Relaxed crystal structures

Sc2TiRe3 (R-3m), relaxed in r2SCAN:
{"group": "R-3m", "cell": {"a": 5.253, "c": 13.133}, "sites": [["Sc", "6c", 0, 0, 0.3777], ["Ti", "3a", 0, 0, 0], ["Re", "9d", 0.5, 0, 0.5]]}
